Relaxed structures: amorphous Si65H35 at 1.996 g/cm³

A learned potential made each cell by melting and quenching, and DFT then relaxed it at 0 K.

A cell of the glass, at a fixed density (H46Si85), relaxed in r2SCAN+rVV10:
131
Lattice="12.6506 0 0 0 12.6506 0 0 0 12.6506" pbc="T T T"
Si 1.408 6.342 0.114
H 11.162 1.357 0.344
H 11.983 3.61 0.405
H 0.885 10.95 0.379
Si 1.65 1.403 0.538
H 7.784 9.359 0.564
H 4.981 5.735 0.726
Si 7.094 10.678 0.675
Si 2.025 11.806 0.843
Si 12.161 2.259 0.995
Si 8.578 12.523 1
H 8.352 6.582 1.234
H 11.187 7.078 1.37
Si 4.944 0.343 1.453
H 0.39 8.814 1.607
Si 3.59 8.91 1.628
H 6.969 2.759 1.67
H 4.032 3.263 1.704
Si 10.628 11.471 1.659
Si 6.984 1.304 1.986
Si 3.354 1.962 2.016
H 1.04 3.953 2.004
Si 5.189 10.669 2.064
H 10.63 4.892 2.193
Si 1.061 5.429 2.247
H 4.287 7.746 2.264
H 8.908 8.805 2.406
Si 11.458 6.11 2.476
Si 1.44 9.138 2.629
Si 9.542 9.983 3.065
Si 1.562 11.398 3.107
H 8.773 2.449 3.19
Si 11.805 2.003 3.293
Si 12.083 12.334 3.36
H 6.746 8.511 3.686
H 3.818 5.563 3.969
Si 6.182 9.854 4.039
Si 6.554 0.59 4.083
Si 2.351 5.762 4.136
H 4.554 8.457 4.116
Si 7.947 11.343 4.083
Si 2.899 2.004 4.296
Si 9.681 2.161 4.345
H 9.082 6.357 4.299
Si 10.482 6.852 4.437
H 3.484 3.349 4.573
Si 1.633 7.9 4.552
H 5.81 3.443 4.668
Si 0.703 2.404 4.942
Si 2.93 11.213 5.023
H 7.283 1.463 5.06
Si 3.588 8.949 5.149
Si 4.504 0.499 5.226
H 8.139 4.817 5.175
Si 10.235 9.099 5.168
Si 9.285 0.019 5.393
Si 1.116 4.528 5.676
Si 11.481 12.074 5.658
Si 5.405 2.746 5.926
Si 8.855 3.763 5.943
Si 11.818 5.8 6.025
H 5.707 5.83 6.155
Si 6.192 10.022 6.309
Si 0.34 7.753 6.45
H 7.887 7.517 6.471
Si 8.256 8.967 6.534
H 4.388 3.605 6.587
Si 12.048 9.979 6.641
Si 12.414 1.325 6.773
Si 1.686 10.883 7.001
Si 5.368 12.039 7.105
Si 4.604 8.617 7.202
Si 7.293 2.644 7.275
Si 8.645 0.778 7.447
Si 10.416 4.645 7.431
Si 5.318 6.429 7.467
H 9.933 1.475 7.723
H 6.361 0.249 7.777
Si 2.098 3.943 7.757
Si 1.31 0.241 8.092
H 4.317 1.573 8.057
H 4.319 11.71 8.116
Si 1.689 7.34 8.278
Si 11.553 2.869 8.437
Si 3.365 5.708 8.423
H 8.218 6.503 8.395
Si 2.78 9.37 8.427
Si 2.924 1.88 8.487
Si 8.179 9.592 8.781
Si 11.562 9.922 8.944
Si 6.976 6.027 9.063
Si 8.485 11.887 9.145
Si 10.359 6.171 9.175
Si 7.382 3.759 9.308
H 10.736 2.172 9.464
Si 0.56 4.141 9.516
H 5.075 8.703 9.464
Si 12.645 6.413 9.554
Si 9.976 8.411 9.609
H 5.932 1.095 9.727
H 8.805 3.575 9.71
H 2.995 2.043 9.964
Si 6.334 9.142 10.133
Si 10.599 11.745 10.074
Si 0.113 12.593 10.074
H 4.655 3.658 10.268
H 6.571 3.183 10.397
Si 6.876 0.239 10.492
Si 3.863 4.884 10.546
Si 2.553 9.583 10.724
Si 0.359 10.357 10.749
H 3.315 12.566 10.793
H 0.322 1.103 10.983
H 9.712 1.456 10.993
Si 6.819 7.121 11.133
Si 10.218 5.363 11.4
Si 5.86 11.028 11.405
Si 1.821 4.424 11.487
H 10.221 3.887 11.578
Si 3.568 11.395 11.692
Si 8.471 1.306 11.804
H 2.218 1.579 11.834
Si 12.055 6.797 11.763
Si 10.352 8.393 11.911
Si 4.835 6.355 12.022
Si 11.076 10.592 12.114
Si 3.097 7.894 12.237
H 8.144 2.665 12.315
Si 8.707 6.817 12.453
H 4.793 0.437 12.614
H 2.046 3.457 12.587

A cell of the glass, at a fixed density (H46Si86), relaxed in r2SCAN+rVV10:
132
Lattice="12.6991 0 0 0 12.6991 0 0 0 12.6991" pbc="T T T"
Si 1.917 3.844 0.028
Si 0.462 2.014 0.057
Si 5.846 2.743 0.27
H 3.837 5.505 0.255
H 1.278 7.302 0.382
Si 11.078 8.696 0.396
Si 6.666 0.587 0.493
H 8.137 0.716 0.631
H 11.433 10.117 0.635
H 10.604 3.052 0.687
Si 8.737 5.414 0.713
Si 10.871 4.512 0.823
H 8.518 11.413 0.808
Si 3.626 2.508 0.855
H 1.412 4.94 0.901
Si 4.397 8.68 0.961
Si 6.715 8.651 1.024
Si 4.074 6.368 1.442
H 8.804 6.623 1.592
Si 7.153 4.001 1.734
H 10.776 7.979 1.665
Si 8.207 10.269 1.689
H 0.254 11.056 1.775
H 9.484 9.552 1.922
H 4.086 0.069 1.961
H 9.988 0.417 1.97
H 5.435 10.893 1.961
H 2.221 12.287 2.159
Si 5.48 12.361 2.229
Si 12.569 2.046 2.368
Si 2.92 9.386 2.717
Si 1.381 11.194 2.738
H 0.469 0.728 2.788
Si 2.343 7.099 2.801
Si 5.752 5.527 2.909
Si 11.574 4.992 3.001
Si 6.988 7.465 3.002
Si 10.387 1.372 3.055
Si 3.408 2.387 3.152
Si 8.532 2.931 3.326
H 2.996 0.974 3.416
Si 0.228 6.725 3.667
Si 1.325 3.236 3.847
Si 7.627 10.666 3.911
H 3.154 6.847 4.061
Si 9.599 4.877 4.227
Si 12.562 8.946 4.267
Si 8.795 7.136 4.446
Si 6.272 12.464 4.36
Si 6.268 8.879 4.677
Si 4.085 9.614 4.755
Si 0.608 12.142 4.775
Si 7.154 1.839 4.897
Si 4.945 2.695 4.914
Si 10.964 12.581 4.885
Si 5.162 4.955 5.147
Si 9.523 10.74 5.15
Si 1.09 5.166 5.153
Si 10.479 8.583 5.202
Si 1.33 1.553 5.45
Si 4.412 11.752 5.754
Si 3.184 5.869 6.026
Si 3.562 1.276 6.15
Si 7.325 7.624 6.342
Si 3.107 8.187 6.347
Si 9.083 4.43 6.43
Si 0.952 8.997 6.369
Si 1.762 11.179 6.581
Si 8.635 2.191 6.74
Si 6.894 5.374 6.692
Si 10.64 1.002 6.943
Si 12.603 4.518 7.102
Si 8.396 10.973 7.147
Si 12.664 2.187 7.246
Si 10.449 7.842 7.468
Si 5.979 11.293 7.464
Si 10.597 5.541 7.831
H 5.796 9.871 7.855
Si 8.401 8.824 8.043
H 1.157 4.749 8.225
Si 2.809 5.137 8.233
H 5.467 7.96 8.294
Si 12.407 8.693 8.313
Si 10.043 12.011 8.444
Si 3.603 1.458 8.457
Si 4.056 8.393 8.451
Si 6.4 4.407 8.79
Si 1.184 11.861 8.769
Si 7.906 2.539 8.895
Si 1.317 1.448 8.98
Si 4.246 3.549 9.128
H 3.942 9.72 9.109
Si 11.875 10.774 9.175
Si 5.063 12.51 9.277
Si 2.868 6.876 9.74
H 2.228 11.305 9.677
Si 7.007 0.767 10.001
Si 10.261 5.088 10.094
H 5.938 7.289 10.085
Si 1.014 8.184 10.169
H 10.588 8.276 10.242
Si 7.968 9.641 10.229
H 0.997 2.135 10.262
H 4.51 11.581 10.305
Si 8.66 11.888 10.289
H 11.729 0.439 10.49
Si 9.617 2.905 10.516
Si 6.481 5.986 10.518
H 1.655 9.493 10.497
H 4.063 3.586 10.605
H 6.576 9.458 10.736
H 11.689 10.608 10.658
H 3.52 6.463 11.012
H 2.875 0.988 11.058
H 0.329 4.534 11.068
Si 8.638 6.25 11.25
H 6.969 1.503 11.28
Si 9.565 8.378 11.334
H 2.315 4.394 11.412
Si 11.249 1.441 11.481
H 6.027 3.318 11.614
Si 11.949 5.379 11.635
H 9.309 12.046 11.615
H 8.722 3.071 11.715
H 5.657 5.529 11.667
Si 0.106 7.467 12.153
H 6.315 12.255 12.166
H 3.856 9.001 12.298
H 10.469 0.719 12.523
Si 2.457 0.757 12.479
H 7.082 7.762 12.581
H 2.638 11.996 12.698

A cell of the glass, at a fixed density (H46Si85), relaxed in r2SCAN+rVV10:
131
Lattice="12.6506 0 0 0 12.6506 0 0 0 12.6506" pbc="T T T"
H 10.315 6.186 0.112
Si 12.309 7.687 0.084
Si 3.992 5.41 0.155
Si 9.116 5.316 0.266
H 6.273 12.537 0.269
Si 0.014 1.524 0.579
Si 5.516 7.114 0.654
Si 0.816 9.568 0.733
Si 7.544 12.212 0.992
Si 9.886 3.399 1.335
Si 8.793 8.404 1.38
H 5.868 9.694 1.388
Si 1.62 2.99 1.495
H 2.023 9.2 1.533
H 4.54 11.623 1.531
Si 3.792 2.168 1.554
Si 2.143 5.298 1.612
Si 7.565 6.394 1.573
H 4.817 7.864 1.736
H 2.191 12.102 1.689
Si 0.037 6.259 1.807
Si 7.238 10.086 1.809
Si 7.674 2.933 1.852
Si 3.552 12.567 2.111
Si 12.022 10.737 2.215
H 10.293 0.676 2.432
Si 11.769 0.408 2.452
Si 11.566 4.355 2.643
Si 7.448 0.877 2.869
Si 10.431 9.067 2.927
H 2.8 7.958 3.085
Si 6.768 4.763 3.204
H 6.008 0.628 3.251
Si 4.576 3.532 3.336
H 3.925 10.057 3.35
Si 12.286 7.793 3.506
Si 0.843 3.36 3.611
H 4.478 6.799 3.693
Si 2.671 4.834 3.856
Si 2.847 9.201 3.904
Si 0.626 9.837 3.945
H 7.772 4.329 4.245
Si 7.309 10.344 4.154
Si 3.595 0.014 4.443
Si 0.079 1.378 4.399
H 9.147 2.487 4.385
H 9.661 6.129 4.472
Si 5.649 6.361 4.502
H 8.602 7.543 4.544
Si 10.698 5.075 4.632
Si 8.321 12.404 4.725
Si 9.011 8.955 4.781
H 5.997 10.112 4.814
H 6.382 7.6 4.882
H 4.501 11.626 4.994
Si 4.553 2.076 5.151
Si 12.51 6.409 5.28
H 5.912 1.607 5.53
Si 1.495 12.569 5.45
Si 9.702 3.196 5.581
H 5.105 5.665 5.709
H 7.843 5.91 5.733
Si 2.182 6.184 5.73
Si 12.442 10.921 5.833
H 7.571 0.379 5.855
Si 10.392 12.208 5.879
Si 3.19 8.343 6.028
H 4.652 8.079 6.133
Si 11.281 1.657 6.185
H 6.762 2.86 6.594
H 5.166 10.86 6.723
Si 9.457 9.122 7.057
Si 3.582 2.783 7.202
Si 8.028 3.334 7.211
Si 7.805 5.657 7.198
Si 11.719 6.468 7.349
H 6.047 0.359 7.414
Si 1.984 1.076 7.362
Si 2.401 4.841 7.66
Si 11.625 9.792 7.722
Si 5.98 11.56 7.741
H 4.706 6.479 7.846
Si 12.64 2.122 8.044
Si 0.069 4.472 8.008
Si 9.531 6.973 7.97
Si 2.974 9.518 8.074
Si 9.603 12.411 8.101
Si 8.063 10.644 8.193
H 4.637 2.624 8.25
Si 6.097 6.72 8.305
H 6.361 8.174 8.441
H 4.382 9.403 8.562
Si 2.439 11.818 8.65
Si 8.76 1.84 8.868
Si 12.388 7.984 8.942
H 5.322 11.442 9.056
Si 11.18 11.308 9.416
H 2.488 2.494 9.507
H 3.508 12.122 9.646
H 5.522 4.176 9.676
Si 1.9 8.204 9.709
Si 2.452 5.898 9.815
Si 11.465 4.964 10.023
Si 1.132 2.423 10.149
Si 6.386 5.321 10.104
Si 10.503 7.143 10.091
Si 0.698 11.607 10.147
Si 10.102 3.11 10.278
H 6.419 0.142 10.404
Si 7.832 9.89 10.38
H 7.704 8.405 10.481
Si 7.564 1.035 10.739
Si 0.851 4.611 10.933
Si 8.272 4.37 11.035
H 3.969 2.79 11.061
H 6.658 10.476 11.087
Si 9.907 10.575 11.224
H 3.518 5.816 11.28
Si 1.771 9.917 11.314
H 5.821 5.846 11.371
H 0.337 7.136 11.526
H 3.155 10.462 11.497
Si 1.314 0.623 11.59
H 2.752 0.43 11.944
H 5.61 8.03 12.13
Si 10.194 8.415 12.098
Si 9.214 12.649 12.1
Si 6.977 2.797 12.22
Si 10.571 1.95 12.274
Si 4.677 3.181 12.319
H 1.052 4.744 12.4

A cell of the glass, at a fixed density (H46Si86), relaxed in r2SCAN+rVV10:
132
Lattice="12.6991 0 0 0 12.6991 0 0 0 12.6991" pbc="T T T"
Si 3.949 10.566 0.041
H 5.962 6.442 0.125
Si 11.641 0.045 0.26
H 7.015 4.47 0.386
H 11.087 5.893 0.434
Si 2.543 4.461 0.611
Si 9.849 11.307 0.583
H 6.995 0.354 0.69
Si 8.462 0.479 0.807
Si 4.661 1.411 0.829
H 9.957 3.199 0.806
Si 6.03 9.919 0.828
Si 0.379 3.555 0.873
Si 1.466 8.118 0.966
H 5.181 0.031 1.067
H 3.64 3.597 1.12
Si 11.885 8.638 1.069
Si 10.294 6.89 1.203
H 12.175 4.647 1.318
H 6.866 11.051 1.312
Si 2.268 11.455 1.425
Si 2.494 1.024 1.54
H 7.729 3.051 1.746
Si 0.156 1.447 1.777
H 5.327 2.264 1.863
H 1.948 9.199 1.9
H 9.708 10.637 1.912
H 11.801 9.765 2.038
Si 2.363 6.267 2.066
H 8.8 0.637 2.255
H 5.182 4.848 2.293
Si 5.669 8.776 2.772
H 6.631 0.492 3.015
Si 7.913 3.769 3.022
Si 9.4 5.662 3.02
H 1.345 5.83 3.078
H 6.966 8.098 3.053
Si 0.736 11.457 3.224
H 3.985 11.181 3.334
Si 11.597 0.342 3.405
Si 3.938 7.337 3.442
H 12.633 8.255 3.496
Si 5.737 4.405 3.608
Si 2.633 1.697 3.743
H 1.602 2.792 3.797
H 10.609 5.219 3.778
H 8.455 2.73 3.93
H 8.7 6.664 3.874
Si 5.176 10.653 4.095
Si 0.538 9.427 4.212
Si 6.577 12.527 4.343
H 9.141 10.648 4.564
Si 4.37 2.849 4.715
H 0.177 4.42 4.826
Si 2.533 8.47 4.896
Si 5.314 6.208 5.015
Si 1.718 12.626 4.996
H 9.554 0.293 5.222
H 7.587 8.597 5.193
Si 8.59 11.857 5.227
H 9.738 3.304 5.282
Si 12.455 1.073 5.537
H 0.13 2.518 5.551
H 12.454 7.312 5.667
H 10.533 8.949 5.675
Si 5.838 1.474 5.854
Si 11.691 9.845 5.918
H 11.22 11.26 5.853
Si 1.011 4.731 6.018
H 10.069 6.77 5.969
Si 6.999 7.471 5.977
Si 4.16 9.752 5.955
Si 1.166 7.005 6.076
Si 3.049 3.763 6.447
Si 9.141 3.82 6.536
Si 8.868 6.149 6.592
Si 3.069 11.633 6.625
Si 4.417 5.516 7.104
H 8.995 8.708 7.114
Si 7.217 2.723 7.29
Si 4.359 0.644 7.401
Si 5.535 8.607 7.458
Si 7.969 11.626 7.458
Si 11.751 1.219 7.77
Si 12.485 4.867 8.005
H 11.839 6.214 7.967
Si 0.036 9.732 7.988
Si 10.781 3.335 8.112
H 9.017 6.344 8.052
Si 2.927 2.244 8.207
Si 1.492 7.89 8.174
Si 1.595 11.382 8.343
Si 3.791 7.399 8.401
Si 5.913 4.302 8.496
Si 9.472 8.701 8.515
Si 7.992 0.971 8.623
Si 6.29 10.436 8.566
H 10.759 7.979 8.653
Si 1.104 0.907 8.862
Si 9.428 10.913 9.18
Si 4.947 12.154 9.228
Si 10.185 0.427 9.253
H 8.403 8.049 9.332
H 0.99 7.132 9.36
H 10.131 3.4 9.462
H 10.411 6.116 9.553
Si 4.259 3.242 9.889
Si 12.052 10.396 10.133
H 12.045 11.884 10.102
Si 0.718 4.735 10.159
Si 7.234 5.277 10.195
Si 6.698 0.31 10.451
Si 1.742 10.36 10.513
Si 7.533 10.749 10.529
Si 9.432 5.921 10.642
Si 3.837 6.985 10.679
H 12.658 5.801 10.901
Si 3.415 12.068 10.942
Si 2.912 4.876 10.998
Si 1.646 0.995 11.133
Si 10.957 1.471 11.228
Si 0.17 2.835 11.377
Si 6.003 6.891 11.388
Si 5.579 2.098 11.491
H 10.01 4.839 11.49
Si 2.772 8.719 11.808
Si 7.167 8.859 11.83
Si 7.283 3.639 11.875
Si 10.745 9.569 11.915
Si 9.218 7.799 12.039
Si 0.894 11.804 12.251
Si 9.223 2.423 12.449

A cell of the glass, at a fixed density (H46Si85), relaxed in r2SCAN+rVV10:
131
Lattice="12.6506 0 0 0 12.6506 0 0 0 12.6506" pbc="T T T"
H 6.293 1.406 0.178
H 7.364 3.473 0.264
Si 2.179 5.036 0.306
Si 4.807 7.318 0.583
Si 8.544 8.012 0.593
H 2.929 2.522 0.83
H 9.518 5.282 0.861
Si 6.719 0.259 1.041
Si 10.278 9.576 1.002
H 5.489 4.568 1.265
Si 1.911 9.309 1.418
Si 2.439 11.727 1.416
Si 8.964 0.604 1.457
Si 6.908 4.195 1.48
H 11.953 6.969 1.476
Si 0.349 0.257 1.746
Si 11.734 3.891 1.783
Si 8.501 5.944 1.756
Si 12.356 9.349 2.109
Si 2.87 2.631 2.312
H 5.001 10.714 2.32
Si 9.595 11.306 2.543
Si 2.875 4.914 2.564
Si 0.627 2.399 2.655
Si 11.948 6.051 2.651
Si 4.394 6.679 2.761
H 8.06 8.626 2.91
Si 3.532 0.528 2.998
Si 5.798 0.766 3.085
H 12.34 8.381 3.237
Si 12.09 11.365 3.237
Si 2.623 8.143 3.283
Si 8.919 1.843 3.426
Si 6.819 2.804 3.352
H 5.26 8.716 3.534
Si 10.382 3.565 3.632
Si 7.904 9.96 3.573
Si 5.58 10.167 3.58
Si 9.842 5.81 3.678
Si 1.337 6.25 3.703
H 10.406 8.32 3.799
H 6.484 12.589 4.127
H 6.87 7.307 4.541
H 2.706 9.038 4.473
Si 5.731 6.35 4.6
Si 12.323 2.846 4.741
Si 9.774 0.131 4.779
H 11.155 10.368 4.763
H 9.421 6.489 4.938
Si 6.659 4.285 5.083
Si 10.666 8.986 5.099
Si 2.878 12.637 5.113
H 8.08 4.636 5.344
Si 0.677 11.811 5.259
Si 4.589 11.048 5.504
H 2.688 4.436 5.713
Si 11.778 0.857 5.793
H 4.852 6.678 5.759
Si 8.563 9.565 5.764
Si 1.041 6.404 5.977
H 9.486 3.036 6.138
Si 12.629 4.404 6.444
H 3.481 8.18 6.356
Si 12.431 8.317 6.42
Si 8.618 11.754 6.554
H 7.78 6.61 6.737
Si 3.319 3.7 6.847
H 11.212 4.7 6.804
H 2.276 6.54 6.795
H 5.984 8.263 6.795
Si 3.376 9.579 6.837
Si 6.304 12.039 6.824
Si 2.995 1.387 6.986
Si 5.622 3.544 6.991
Si 7.429 8.025 7.034
Si 1.077 10.206 6.982
Si 9.065 3.364 7.531
H 0.629 3.698 7.584
H 8.593 4.766 7.642
Si 5.303 1.321 7.667
H 7.948 2.427 7.854
Si 11.643 0.928 8.121
H 6.097 4.389 8.125
H 10.411 6.621 8.121
Si 11.329 7.775 8.34
Si 10.046 11.818 8.521
Si 1.319 0.863 8.594
Si 6.516 10.717 8.736
Si 4.51 9.611 8.848
Si 10.72 2.892 9.048
H 11.775 3.941 9.071
Si 2.906 4.328 9.063
Si 7.916 8.901 9.094
H 1.95 5.455 9.248
Si 4.646 7.272 9.209
H 12.478 7.385 9.176
Si 1.167 11.272 9.169
Si 10.159 9.538 9.304
H 1.603 7.931 9.545
H 4.195 4.606 9.753
Si 5.822 1.427 9.93
Si 2.048 2.45 10.158
H 6.595 2.668 10.225
Si 2.987 10.477 10.336
H 10.57 6.623 10.446
Si 2.803 8.131 10.419
Si 6.514 7.713 10.547
Si 6.881 12.087 10.532
H 0.351 6.208 10.599
Si 9.185 12.199 10.704
H 7.233 6.454 10.941
H 8.364 3.829 10.989
Si 9.695 3.183 11.118
Si 3.899 1.448 11.22
Si 12.579 11.467 11.171
Si 11.739 6.413 11.342
Si 10.5 10.418 11.447
Si 0.706 3.168 11.909
H 9.06 7.525 11.922
Si 10.015 1.167 12.13
H 0.794 10.658 12.098
Si 3.658 11.898 12.065
Si 11.366 4.314 12.198
H 3.447 4.698 12.223
H 11.89 7.642 12.168
Si 12.357 0.927 12.279
H 4.344 2.355 12.309
Si 5.891 11.169 12.421
H 5.33 6.146 12.475
Si 2.528 7.49 12.596
Si 6.425 8.878 12.599

A cell of the glass, at a fixed density (H46Si86), relaxed in r2SCAN+rVV10:
132
Lattice="12.6991 0 0 0 12.6991 0 0 0 12.6991" pbc="T T T"
H 5.795 3.299 0.444
H 7.996 12.49 0.384
Si 0.187 6.473 0.537
H 1.802 10.116 0.512
Si 6.907 0.787 0.553
H 10.681 11.218 0.6
Si 2.65 3.244 0.837
H 7.886 6.489 0.772
Si 11.299 9.879 0.846
H 8.652 3.902 0.926
Si 12.098 1.115 1.095
H 7.503 2.007 1.15
Si 3.002 12.358 1.144
H 5.985 7.839 1.191
Si 11.862 3.396 1.253
H 5.764 5.477 1.333
Si 9.872 4.637 1.363
Si 6.682 6.61 1.632
Si 1.624 1.368 1.737
Si 7.802 9.913 1.846
Si 3.893 8.874 1.943
Si 5.192 12.585 1.878
H 2.933 6.027 2.182
H 8.135 8.532 2.354
Si 2.427 10.557 2.505
H 1.005 10.187 2.638
Si 5.671 10.359 2.573
H 9.686 12.407 2.591
H 6.71 3.656 2.692
Si 2.695 4.626 2.653
Si 0.203 6.668 2.834
H 4.981 0.833 3.003
Si 0.392 4.359 3.035
H 7.432 0.991 3.111
Si 10.984 9.659 3.128
Si 9.214 11.155 3.255
Si 0.131 0.751 3.444
Si 9.502 5.655 3.464
H 0.427 12.01 3.681
Si 7.316 6.32 3.845
Si 10.953 7.437 3.776
H 12.215 10.084 3.849
H 3.785 2.394 3.853
Si 3.845 7.666 3.889
H 2.905 11.012 3.854
H 4.637 6.409 3.959
Si 6.385 4.184 4.055
Si 4.062 3.788 4.315
Si 1.667 7.226 4.533
Si 7.298 0.707 4.568
H 4.505 8.586 4.834
Si 6.399 10.166 4.821
H 4.117 12.406 4.957
Si 12.504 4.018 5.218
Si 7.424 8.1 5.375
Si 8.258 11.471 5.362
Si 5.201 0.59 5.46
Si 10.412 4.928 5.515
H 10.349 9.764 5.47
Si 7.445 2.777 5.558
H 11.86 11.598 5.581
Si 12.615 1.748 5.674
H 4.594 1.921 5.677
H 5.309 10.354 5.828
Si 0.46 8.614 5.975
H 2.901 10.844 5.952
Si 1.381 5.466 6.149
Si 11.036 7.097 6.2
Si 9.508 8.855 6.296
Si 3.158 3.994 6.503
H 3.653 6.628 6.485
H 3.756 9.022 6.546
H 6.418 2.8 6.645
Si 12.623 10.821 6.58
Si 9.347 3.28 6.762
H 10.023 0.189 6.952
Si 1.841 2.133 7.03
Si 10.794 1.443 7.218
Si 4.194 7.797 7.233
Si 2.138 11.243 7.166
Si 6.476 7.487 7.411
Si 0.378 7.032 7.588
Si 5.524 0.283 7.705
H 11.816 10.676 7.82
Si 3.172 0.46 7.989
H 2.221 10.12 8.128
H 4.359 10.269 8.086
Si 9.243 9.812 8.391
H 9.421 11.291 8.398
Si 4.35 4.422 8.513
Si 6.494 5.422 8.59
Si 8.081 3.636 8.675
Si 5.512 10.944 8.741
Si 7.083 9.212 8.865
Si 6.666 1.745 9.174
Si 0.911 2.574 9.205
H 1.978 8.713 9.223
Si 3.232 7.913 9.308
Si 11.409 1.817 9.544
H 0.633 11.307 9.484
Si 12.308 7.432 9.733
Si 2.921 5.686 9.903
H 7.461 0.823 10.041
Si 10.77 9.124 10.032
Si 2.775 1.41 10.065
Si 4.714 2.697 10.096
Si 9.928 3.588 10.136
Si 0.831 4.601 10.293
H 11.404 10.451 10.273
Si 11.306 5.467 10.418
Si 6.475 6.031 10.868
Si 4.608 11.154 10.886
Si 0.626 11.608 10.94
Si 6.668 8.331 10.956
Si 4.438 8.882 11.041
Si 11.551 0.362 11.477
H 8.328 10.839 11.512
H 10.257 12.319 11.503
Si 2.735 12.364 11.536
H 9.544 3.3 11.556
H 7.482 5.188 11.583
Si 1.134 7.788 11.647
Si 4.319 5.732 11.793
H 6.373 1.134 11.918
H 5.676 11.497 11.879
Si 10.06 8.473 12.17
Si 4.581 3.511 12.31
Si 8.061 9.586 12.282
Si 0.584 9.856 12.405
Si 0.819 4.307 12.581
Si 10.668 6.246 12.563
Si 3.355 7.7 12.65
